Relaxed structures from a DFT study of C2H2 adsorbed on Si-terminated TiSi(210) (axes b < c < a)

They can include metastable forms and reference structures, such as a clean host or a free molecule. Learned potentials proposed many of the starting structures, and made any amorphous part.

A slab (C2H2Si32Ti32), relaxed in rev-vdW-DF2 with the first 36 atoms held:
68
Lattice="10.9641 0 0 -4.5495 8.8918 0 0 0 22.5" pbc="T T F"
Si -0.157 1.901 6
Si 4.657 3.206 6
Si -2.432 6.347 6
Si 2.382 7.652 6
Ti 2.087 3.151 6.142
Ti 6.984 4.295 6.142
Ti -0.188 7.597 6.142
Ti 4.709 8.741 6.142
Ti 1.447 0.019 6.636
Ti 6.344 1.162 6.636
Ti -0.828 4.465 6.636
Ti 4.069 5.608 6.636
Si 3.774 1.107 6.778
Si 8.588 2.413 6.778
Si 1.499 5.553 6.778
Si 6.313 6.859 6.778
Si 8.401 0.67 8.426
Si 2.251 1.975 8.426
Si 6.126 5.116 8.426
Si -0.024 6.421 8.426
Ti -0.319 1.92 8.568
Ti 4.578 3.064 8.568
Ti -2.594 6.366 8.568
Ti 2.303 7.51 8.568
Ti 7.73 3.234 9.062
Ti 1.663 4.377 9.062
Ti 5.455 7.68 9.062
Ti -0.612 8.823 9.062
Si 6.182 1.181 9.204
Si -0.907 4.322 9.204
Si 3.907 5.627 9.204
Si -3.182 8.768 9.204
Si -0.155 0.744 10.852
Si 3.72 3.885 10.852
Si -2.43 5.19 10.852
Si 1.445 8.331 10.852
Ti 8.228 0.706 11.042
Ti 2.166 1.825 11.038
Ti -0.1 6.265 11.037
Ti 5.95 5.16 11.07
Ti 5.306 1.981 11.483
Ti -0.742 3.129 11.502
Ti 3.04 6.45 11.506
Ti -3.032 7.575 11.5
Si 7.614 3.145 11.631
Si 1.515 4.346 11.622
Si 5.336 7.592 11.65
Si -0.767 8.789 11.614
Ti -0.261 0.675 13.347
Ti 1.315 8.401 13.349
Ti 3.559 3.928 13.35
Si 6.121 3.964 13.427
Ti -2.482 5.099 13.407
Si 1.306 2.726 13.523
Si -0.931 7.195 13.482
Si 3.884 8.393 13.525
Ti 2.966 0.846 13.766
Ti 7.862 1.928 13.778
Ti 0.666 5.276 13.766
Ti 5.573 6.361 13.865
Si -3.213 7.728 14.116
Si 5.243 1.879 14.188
Si -0.922 3.19 14.189
Si 2.944 6.309 14.189
C 6.815 4.926 14.982
C 7.503 6.154 15.179
H 6.655 4.277 15.851
H -3.126 6.367 16.203

A slab (C2H2Si32Ti32), relaxed in rev-vdW-DF2 with the first 36 atoms held:
68
Lattice="10.9641 0 0 -4.5495 8.8918 0 0 0 22.5" pbc="T T F"
Si -0.157 1.901 6
Si 4.657 3.206 6
Si -2.432 6.347 6
Si 2.382 7.652 6
Ti 2.087 3.151 6.142
Ti 6.984 4.295 6.142
Ti -0.188 7.597 6.142
Ti 4.709 8.741 6.142
Ti 1.447 0.019 6.636
Ti 6.344 1.162 6.636
Ti -0.828 4.465 6.636
Ti 4.069 5.608 6.636
Si 3.774 1.107 6.778
Si 8.588 2.413 6.778
Si 1.499 5.553 6.778
Si 6.313 6.859 6.778
Si 8.401 0.67 8.426
Si 2.251 1.975 8.426
Si 6.126 5.116 8.426
Si -0.024 6.421 8.426
Ti -0.319 1.92 8.568
Ti 4.578 3.064 8.568
Ti -2.594 6.366 8.568
Ti 2.303 7.51 8.568
Ti 7.73 3.234 9.062
Ti 1.663 4.377 9.062
Ti 5.455 7.68 9.062
Ti -0.612 8.823 9.062
Si 6.182 1.181 9.204
Si -0.907 4.322 9.204
Si 3.907 5.627 9.204
Si -3.182 8.768 9.204
Si -0.155 0.744 10.852
Si 3.72 3.885 10.852
Si -2.43 5.19 10.852
Si 1.445 8.331 10.852
Ti 8.218 0.696 11.033
Ti 2.175 1.819 11.038
Ti 5.954 5.152 11.027
Ti -0.092 6.261 11.023
Ti 5.316 2.003 11.539
Ti -0.753 3.135 11.514
Ti 3.042 6.434 11.498
Ti -3.027 7.589 11.511
Si 7.624 3.132 11.634
Si 1.51 4.33 11.621
Si 5.34 7.579 11.606
Si -0.757 8.793 11.624
Ti 3.571 3.997 13.349
Ti -0.198 0.608 13.356
Ti -2.446 5.077 13.355
Si -0.964 7.12 13.443
Ti 1.279 8.416 13.407
Si 3.912 8.355 13.433
Si 1.33 2.699 13.548
Si 6.224 4.055 13.455
Ti 3.051 0.791 13.826
Ti 7.71 1.858 13.822
Ti 0.669 5.242 13.77
Ti 5.585 6.42 13.79
Si 5.107 2.143 14.15
Si -0.954 3.139 14.178
Si 2.946 6.324 14.191
Si -3.171 7.627 14.196
C 6.247 0.909 15.149
C 4.858 0.496 15.156
H 4.369 0.172 16.088
H 6.833 0.904 16.084

A slab (C2H2Si32Ti32), relaxed in rev-vdW-DF2 with the first 36 atoms held:
68
Lattice="10.9641 0 0 -4.5495 8.8918 0 0 0 22.5" pbc="T T F"
Si -0.157 1.901 6
Si 4.657 3.206 6
Si -2.432 6.347 6
Si 2.382 7.652 6
Ti 2.087 3.151 6.142
Ti 6.984 4.295 6.142
Ti -0.188 7.597 6.142
Ti 4.709 8.741 6.142
Ti 1.447 0.019 6.636
Ti 6.344 1.162 6.636
Ti -0.828 4.465 6.636
Ti 4.069 5.608 6.636
Si 3.774 1.107 6.778
Si 8.588 2.413 6.778
Si 1.499 5.553 6.778
Si 6.313 6.859 6.778
Si 8.401 0.67 8.426
Si 2.251 1.975 8.426
Si 6.126 5.116 8.426
Si -0.024 6.421 8.426
Ti -0.319 1.92 8.568
Ti 4.578 3.064 8.568
Ti -2.594 6.366 8.568
Ti 2.303 7.51 8.568
Ti 7.73 3.234 9.062
Ti 1.663 4.377 9.062
Ti 5.455 7.68 9.062
Ti -0.612 8.823 9.062
Si 6.182 1.181 9.204
Si -0.907 4.322 9.204
Si 3.907 5.627 9.204
Si -3.182 8.768 9.204
Si -0.155 0.744 10.852
Si 3.72 3.885 10.852
Si -2.43 5.19 10.852
Si 1.445 8.331 10.852
Ti 8.229 0.693 11.043
Ti 2.167 1.826 11.029
Ti 5.953 5.136 11.039
Ti -0.117 6.264 11.075
Ti 5.317 2 11.509
Ti -0.744 3.152 11.495
Ti 3.049 6.44 11.506
Ti -3.021 7.59 11.498
Si 7.62 3.133 11.627
Si 1.521 4.353 11.634
Si 5.346 7.578 11.616
Si -0.759 8.796 11.596
Ti 1.314 8.355 13.347
Ti -0.217 0.599 13.353
Ti 3.604 3.896 13.356
Ti -2.492 5.048 13.443
Si 1.36 2.684 13.473
Si 6.167 3.892 13.521
Si -0.938 7.158 13.503
Si 3.898 8.329 13.508
Ti 2.937 0.77 13.745
Ti 7.798 1.846 13.748
Ti 5.579 6.329 13.748
Ti 0.633 5.208 13.848
Si -0.931 3.021 14.074
Si -3.231 7.623 14.143
Si 5.208 1.812 14.195
Si 2.948 6.249 14.185
C -1.056 5.874 15.046
C -1.064 4.476 15.26
H -1.231 6.521 15.911
H -1.208 4.134 16.293
